Relaxed point defects in Pd2B (Pnnm)

Each is one defect in a periodic cell, named by the atoms that it adds and removes. Nearby atoms may have rearranged, and its site needn't be the most stable one. Unless it was free, the lattice is the bulk crystal's, which may come from another functional.

Mo in place of one Pd atom (B16MoPd31), relaxed in r2SCAN:
48
Lattice="-4.7014 -5.1473 6.2908 4.7014 -5.1473 6.2908 4.7014 5.1473 6.2908" pbc="T T T"
Pd 1.168 -0.742 1.583
Pd -1.185 -1.777 3.154
B -2.35 -2.599 4.733
B 2.337 -2.572 4.711
Pd 1.141 -0.812 4.719
B 2.393 2.552 4.719
B 4.697 -5.136 6.293
Pd 1.196 -3.373 6.293
Pd 3.523 -1.804 6.293
Pd -1.168 -1.747 6.293
B 0.012 0.012 6.293
Pd 3.539 3.365 6.293
Pd -1.117 -4.351 7.85
Pd 3.558 0.773 7.847
Pd 1.15 -5.998 7.865
Pd 3.496 -4.367 7.881
B -2.35 -2.599 7.853
B 2.337 -2.572 7.874
Pd 1.141 -0.812 7.866
Pd 5.893 -0.763 7.906
B 2.393 2.552 7.866
B 0.004 -5.146 9.428
B 4.68 -5.134 9.447
Pd -1.184 -1.777 9.431
Pd 3.523 -1.783 9.422
B 4.706 0.002 9.449
Pd 5.886 1.787 9.424
Pd -1.178 -6.93 9.454
Pd 1.185 -3.361 9.452
Pd 5.927 -3.411 9.452
Pd 1.191 -5.911 10.97
Pd -1.143 -4.374 11.03
Pd 3.566 -4.297 11.023
B 2.336 -2.537 11.004
Pd 5.852 -0.851 11.012
Pd 1.168 -0.742 11.002
Pd 3.584 0.796 11.027
Pd 8.197 0.78 10.995
Mo 1.072 -8.371 12.584
B 0.054 -5.18 12.584
Pd 1.201 -3.37 12.583
Pd 5.933 -3.388 12.583
Pd 3.476 -1.741 12.584
B 4.735 -0.013 12.584
Pd 3.566 -4.297 14.144
B 2.335 -2.536 14.163
B 4.68 -5.134 15.72
Pd 5.927 -3.41 15.715
